Relaxed surfaces of Sr2TiO4 (I4/mmm)

Miller indices refer to the conventional cell with roughly a = 3.9 Å, c = 12.6 Å. A slab's termination, or an adsorbate's site, needn't be the most stable one. Unless it was free, the lattice is the bulk crystal's, which may come from another functional.

A (312) slab (36 O, 18 Sr and 9 Ti atoms), relaxed in r2SCAN with the first 25 atoms held:
63
Lattice="6.8675 0 0 2.4641 11.4809 0 0 0 26.2917" pbc="T T F"
Sr 6.342 3.749 11.32
O 4.285 9.545 11.351
O 5.216 1.342 11.573
O 3.015 7.083 11.573
O 1.744 4.62 11.796
Sr 6.555 10.416 11.826
Ti 3.565 5.318 12.177
Sr 0.575 0.22 12.527
O 5.386 6.017 12.558
O 4.115 3.554 12.78
O 8.781 9.294 12.78
O 2.845 1.091 13.002
Sr 7.656 6.887 13.033
Ti 4.666 1.79 13.383
Sr 4.14 8.173 13.734
O 6.487 2.488 13.764
O 5.216 0.025 13.987
O 3.015 5.766 13.987
Sr 1.889 3.359 14.24
O 6.41 9.043 14.209
Ti 8.231 9.742 14.59
Sr 5.241 4.644 14.941
O 3.184 10.44 14.971
O 4.115 2.237 15.194
O 1.914 7.977 15.194
O 6.516 0.296 8.022
Sr 0.611 2.823 7.996
O 4.157 6.103 8.009
O 2.793 3.729 8.4
Sr 7.851 9.637 8.376
Ti 4.529 4.506 8.61
O 6.53 4.885 8.869
O 5.214 2.575 9.058
O 3.038 8.581 9.125
Sr 4.092 10.908 9.189
Sr 1.885 5.98 9.376
O 6.461 11.431 9.406
Ti 5.686 0.892 9.619
Sr 5.159 7.23 10.08
O 0.787 1.601 10.16
O 4.18 4.87 10.395
O 7.468 8.146 10.395
O 8.784 10.618 10.461
Sr 3.024 2.486 10.649
Ti 2.501 8.851 10.923
O 7.483 5.426 15.405
Sr 5.412 11.304 15.414
Ti 2.561 6.25 15.959
Sr 6.421 1.152 16.122
O 4.284 6.986 16.089
O 7.721 10.244 16.444
O 3.059 4.433 16.531
Sr 6.558 7.734 16.514
O 1.796 2.117 16.663
Ti 3.728 2.67 16.918
O 5.478 3.321 17.163
O 1.752 6.694 17.549
Sr 2.967 8.959 17.545
Sr 7.676 4.277 17.592
O 4.186 0.971 17.723
O 5.35 9.674 17.706
Ti 6.874 10.615 18.077
O 8.113 9.94 19.077
